Relaxed structures: R-3c FeBO3(0001) on Pnma Sr2Si(010)

4 cells of FeBO3(0001) on 1 of Sr2Si(010), with [1-100] along [100]; the film is strained by +3.6% and +1.2% in the plane and −1.2% along its normal. The learned potential PET-MAD placed the film on the substrate, for up to three pairs of terminations. DFT then relaxed up to 6 Å on each side of the interface, with the rest of the substrate held and the rest of the film rigid, and the same atoms of each slab alone.

The strained slab of R-3c FeBO3(0001) alone (32 B, 32 Fe and 96 O atoms), relaxed in r2SCAN+rVV10:
160
Lattice="8.0908 0 0 0 9.5599 0 0 0 32" pbc="T T F"
O 4.796 0.407 6.641
O 4 2.976 6.644
B 3.755 4.311 6.621
O 4.795 5.187 6.638
O 4.003 7.757 6.645
B 3.756 9.091 6.623
O 2.412 4.724 6.66
O 2.413 9.505 6.661
Fe 4.974 1.883 7.722
Fe 4.975 6.661 7.721
Fe 1.307 4.484 8.049
Fe 1.308 9.264 8.049
O 7.722 3.753 8.709
O 7.721 8.533 8.707
O 6.562 1.086 8.786
B 6.525 4.471 8.816
O 6.561 5.864 8.788
B 6.526 9.253 8.815
O 1.251 1.45 8.905
O 1.25 6.229 8.906
O 3.619 1.299 9.042
B 2.484 2.059 9.02
O 5.362 3.773 8.99
O 3.619 6.078 9.042
B 2.484 6.838 9.02
O 5.363 8.555 8.988
O 2.546 3.434 9.077
O 2.547 8.212 9.077
Fe 7.799 2.07 10.058
Fe 7.799 6.852 10.058
Fe 3.922 4.422 10.17
Fe 3.923 9.202 10.169
O 8.007 0.365 11.224
O 8.006 5.145 11.223
O 2.312 0.374 11.3
O 5.21 0.678 11.304
B 5.196 2.061 11.311
O 4.005 2.753 11.332
O 6.387 2.763 11.279
O 1.106 3.062 11.269
B 1.12 4.45 11.282
O 2.31 5.154 11.3
O 5.21 5.458 11.304
B 5.195 6.841 11.312
O 4.005 7.534 11.332
O 6.387 7.543 11.28
O 1.107 7.842 11.269
B 1.122 9.231 11.282
Fe 2.479 2.064 12.45
Fe 6.524 4.455 12.45
Fe 2.479 6.845 12.45
Fe 6.524 9.234 12.45
O 3.832 1.077 13.634
O 0.99 1.382 13.624
O 6.665 1.373 13.643
B 7.873 2.074 13.63
O 7.877 3.467 13.634
O 2.62 3.763 13.643
O 5.035 3.772 13.624
B 3.827 4.463 13.63
O 3.832 5.857 13.634
O 0.99 6.162 13.624
O 6.665 6.153 13.643
B 7.873 6.854 13.63
O 7.877 8.247 13.634
O 2.62 8.543 13.643
O 5.035 8.552 13.624
B 3.827 9.243 13.63
Fe 5.176 2.06 14.817
Fe 1.131 4.45 14.817
Fe 5.176 6.84 14.817
Fe 1.131 9.23 14.817
O 5.318 0.356 16.012
O 7.734 0.36 15.991
O 2.473 0.657 15.999
B 2.48 2.051 15.999
O 1.273 2.746 16.012
O 3.688 2.75 15.991
O 6.518 3.047 15.999
B 6.525 4.441 15.999
O 5.318 5.136 16.012
O 7.734 5.14 15.991
O 2.473 5.437 15.999
B 2.48 6.831 15.999
O 1.273 7.526 16.012
O 3.688 7.53 15.991
O 6.518 7.827 15.999
B 6.525 9.221 15.999
Fe 7.873 2.064 17.184
Fe 3.827 4.455 17.184
Fe 7.873 6.845 17.184
Fe 3.827 9.234 17.184
O 1.135 1.077 18.368
O 3.968 1.373 18.377
O 6.384 1.382 18.358
B 5.176 2.074 18.364
O 5.18 3.467 18.368
O 2.338 3.772 18.358
O 8.013 3.763 18.377
B 1.13 4.463 18.364
O 1.135 5.857 18.368
O 3.968 6.153 18.377
O 6.384 6.162 18.358
B 5.176 6.854 18.364
O 5.18 8.247 18.368
O 8.013 8.543 18.377
O 2.338 8.552 18.358
B 1.13 9.243 18.364
Fe 2.479 2.06 19.551
Fe 6.524 4.45 19.551
Fe 2.479 6.84 19.551
Fe 6.524 9.23 19.551
O 4.997 0.361 20.641
O 4.997 5.141 20.641
O 2.608 0.36 20.718
O 7.911 0.662 20.701
B 7.89 2.056 20.687
O 6.693 2.756 20.685
O 3.792 3.052 20.675
B 3.805 4.439 20.671
O 2.608 5.14 20.718
O 7.911 5.442 20.701
B 7.89 6.836 20.687
O 6.693 7.537 20.685
O 3.792 7.832 20.675
B 3.805 9.219 20.671
O 1.01 2.749 20.76
O 1.01 7.529 20.76
Fe 5.082 2.03 21.779
Fe 5.082 6.809 21.779
Fe 1.199 4.473 21.908
Fe 1.199 9.252 21.908
O 6.464 1.036 22.821
O 6.464 5.816 22.821
O 3.612 1.424 22.901
O 5.393 3.668 22.886
B 6.52 4.447 22.911
O 3.612 6.204 22.901
O 5.393 8.448 22.886
B 6.52 9.227 22.911
O 7.772 3.845 23.038
O 7.772 8.624 23.038
B 2.483 2.126 23.152
O 2.465 3.536 23.234
B 2.483 6.906 23.152
O 2.465 8.316 23.234
O 1.254 1.418 23.258
O 1.254 6.198 23.258
Fe 7.674 2.102 23.849
Fe 7.674 6.882 23.849
Fe 4.096 4.145 24.259
Fe 4.096 8.925 24.259
O 5.113 0.505 25.194
O 5.113 5.285 25.194
B 5.287 1.851 25.261
O 6.616 2.344 25.257
O 4.2 2.669 25.304
B 5.287 6.631 25.261
O 6.616 7.124 25.257
O 4.2 7.449 25.304
